Relaxed surfaces of Ga3ScO6 (P-1)

Miller indices refer to the conventional cell with roughly a = 6.4 Å, b = 6.2 Å, c = 5.9 Å, alpha = 90.0°, beta = 102.7°, gamma = 76.1°. A slab's termination, or an adsorbate's site, needn't be the most stable one. Unless it was free, the lattice is the bulk crystal's, which may come from another functional.

A (100) slab (12 Ga, 24 O and 4 Sc atoms), relaxed in r2SCAN:
40
Lattice="5.8726 0 0 -0.0144 6.2116 0 0 0 25.3223" pbc="T T F"
O 3.131 0.085 7.57
O 5.714 0.085 7.595
O 3.119 3.018 7.568
O 5.705 3.019 7.584
Sc 4.406 4.655 7.756
Ga 4.415 1.554 7.898
Ga 1.492 0.029 8.429
Ga 1.479 3.077 8.426
O 1.503 1.555 9.476
O 1.482 4.658 9.458
O 4.364 4.648 9.745
O 4.403 1.554 9.819
Ga 4.397 3.135 10.802
Ga 4.403 6.174 10.767
Sc 1.38 1.559 11.493
Ga 1.417 4.649 11.472
O 0.162 3.189 11.588
O 0.139 6.123 11.642
O 2.816 3.17 11.747
O 2.793 6.141 11.679
O 1.624 1.622 13.644
O 1.6 4.592 13.576
O 4.277 1.64 13.68
O 4.254 4.574 13.734
Sc 3.036 6.203 13.829
Ga 2.999 3.114 13.851
Ga 0.019 4.627 14.52
Ga 0.013 1.589 14.555
O 0.013 6.208 15.503
O 0.052 3.115 15.577
O 2.913 6.208 15.847
O 2.934 3.105 15.864
Ga 2.938 1.522 16.893
Ga 2.937 4.685 16.896
Ga 0.001 6.209 17.424
Sc 0.01 3.107 17.567
O 4.589 1.466 17.727
O 4.584 4.743 17.739
O 1.299 1.466 17.752
O 1.297 4.745 17.755
